Relaxed structures: F-43m ZnTe(110) on I-4 ZnIn2Te4(100)

3 cells of ZnTe(110) on 1 of ZnIn2Te4(100), with [001] along [010]; the film is strained by +1.1% and −4.1% in the plane and +0.6% along its normal. The learned potential PET-MAD placed the film on the substrate, for up to three pairs of terminations. DFT then relaxed up to 6 Å on each side of the interface, with the rest of the substrate held and the rest of the film rigid, and the same atoms of each slab alone.

The interface (16 In, 59 Te and 35 Zn atoms), relaxed in r2SCAN+rVV10:
110
Lattice="6.1529 0 0 0 12.3832 0 0 0 60.48" pbc="T T F"
Te 4.676 10.902 7.545
Te 1.627 7.568 7.611
In 0.036 9.179 9.115
Zn 2.68 6.663 9.704
In 3.502 11.873 9.758
Te 1.449 4.566 10.693
Te 4.843 1.67 10.823
Te 4.487 7.923 11.054
Te 1.483 10.669 11.15
Zn 0.001 0.03 12.487
In 3.058 3.113 12.482
In 6.142 6.186 12.486
Te 4.524 10.746 13.788
Te 1.766 7.829 13.925
Te 1.31 1.637 14.107
Te 4.705 4.555 14.244
In 3.076 0 15.554
Zn 3.076 6.192 15.554
In 0 9.287 15.554
Te 1.447 4.555 16.864
Te 4.843 1.637 17.001
Te 4.387 7.829 17.183
Te 1.629 10.746 17.32
Zn 0 0 18.63
In 3.076 3.096 18.63
In 0 6.192 18.63
Te 4.524 10.746 19.941
Te 1.766 7.829 20.078
Te 1.31 1.637 20.259
Te 4.705 4.555 20.396
In 3.076 0 21.707
Zn 3.076 6.192 21.707
In 0 9.287 21.707
Te 1.447 4.555 23.017
Te 4.843 1.637 23.154
Te 4.387 7.829 23.336
Te 1.629 10.746 23.473
Zn 0 0 24.783
In 3.076 3.096 24.783
In 0 6.192 24.783
Te 4.524 10.746 26.094
Te 1.766 7.829 26.231
Te 1.31 1.637 26.412
Te 4.705 4.555 26.549
Zn 3.084 6.242 27.854
In 0.027 9.333 27.851
In 3.085 12.369 27.875
Te 1.69 4.395 29.139
Te 4.698 1.659 29.431
Te 4.374 7.939 29.47
Te 1.611 10.762 29.68
In 5.637 5.584 30.219
Zn 0.284 0.368 30.827
In 2.949 2.94 31.351
Te 4.685 4.67 32.566
Te 1.601 1.075 32.899
Te 4.834 11.446 35.107
Te 4.817 7.349 35.267
Zn 0.176 1.149 35.461
Te 4.722 3.158 35.475
Zn 6.118 9.424 35.978
Zn 6.043 5.263 36.066
Zn 3.541 11.504 37.405
Te 1.804 1.076 37.527
Zn 3.478 7.324 37.52
Te 1.921 9.419 37.62
Zn 3.395 3.106 37.694
Te 1.886 5.25 37.665
Zn 0.373 1.074 39.743
Te 4.923 7.329 39.739
Te 4.896 11.435 39.701
Te 4.95 3.163 39.789
Zn 0.346 5.264 39.789
Zn 0.373 9.397 39.761
Te 1.855 1.115 41.916
Zn 3.442 3.179 41.917
Te 1.855 5.243 41.916
Zn 3.442 7.306 41.917
Te 1.855 9.371 41.916
Zn 3.442 11.434 41.917
Zn 0.366 1.115 44.081
Te 4.931 3.179 44.081
Zn 0.366 5.242 44.081
Te 4.931 7.307 44.081
Zn 0.366 9.37 44.081
Te 4.931 11.435 44.081
Te 1.855 1.115 46.246
Zn 3.442 3.179 46.246
Te 1.855 5.243 46.246
Zn 3.442 7.306 46.246
Te 1.855 9.371 46.246
Zn 3.442 11.434 46.246
Zn 0.349 1.12 48.377
Te 4.906 3.185 48.433
Zn 0.349 5.247 48.377
Te 4.906 7.312 48.433
Zn 0.349 9.375 48.377
Te 4.906 11.44 48.433
Te 1.86 1.126 50.532
Te 1.86 5.254 50.532
Te 1.86 9.382 50.532
Zn 3.463 3.19 50.663
Zn 3.463 7.318 50.663
Zn 3.463 11.445 50.663
Zn 6.035 1.125 52.173
Zn 6.035 5.253 52.173
Zn 6.035 9.381 52.173
Te 4.756 3.19 52.941
Te 4.756 7.317 52.941
Te 4.756 11.445 52.941

The strained slab of F-43m ZnTe(110) alone (27 Te and 27 Zn atoms), relaxed in r2SCAN+rVV10:
54
Lattice="6.1529 0 0 0 12.3832 0 0 0 30.72" pbc="T T F"
Te 4.762 3.178 6.501
Te 4.762 7.306 6.502
Te 4.763 11.434 6.503
Zn 6.041 1.114 7.268
Zn 6.04 5.242 7.267
Zn 6.041 9.369 7.269
Zn 3.467 3.178 8.779
Zn 3.467 7.307 8.78
Zn 3.466 11.434 8.78
Te 1.862 1.115 8.91
Te 1.864 5.243 8.909
Te 1.862 9.371 8.91
Te 4.909 3.174 11.011
Te 4.91 7.301 11.011
Te 4.91 11.429 11.011
Zn 0.352 1.109 11.062
Zn 0.353 5.237 11.061
Zn 0.352 9.364 11.062
Te 1.856 1.104 13.194
Zn 3.443 3.167 13.194
Te 1.856 5.232 13.194
Zn 3.443 7.295 13.194
Te 1.856 9.36 13.194
Zn 3.443 11.423 13.194
Zn 0.367 1.103 15.359
Te 4.932 3.168 15.358
Zn 0.367 5.231 15.359
Te 4.932 7.296 15.358
Zn 0.367 9.359 15.359
Te 4.932 11.424 15.358
Te 1.856 1.104 17.523
Zn 3.443 3.167 17.524
Te 1.856 5.232 17.523
Zn 3.443 7.295 17.524
Te 1.856 9.36 17.523
Zn 3.443 11.423 17.524
Zn 0.35 1.109 19.655
Te 4.907 3.174 19.711
Zn 0.35 5.236 19.655
Te 4.907 7.301 19.711
Zn 0.35 9.364 19.655
Te 4.907 11.429 19.711
Te 1.86 1.115 21.809
Te 1.86 5.243 21.809
Te 1.86 9.37 21.809
Zn 3.464 3.179 21.941
Zn 3.464 7.306 21.941
Zn 3.464 11.434 21.941
Zn 6.035 1.114 23.45
Zn 6.035 5.242 23.45
Zn 6.035 9.37 23.45
Te 4.756 3.179 24.219
Te 4.756 7.306 24.219
Te 4.756 11.434 24.219
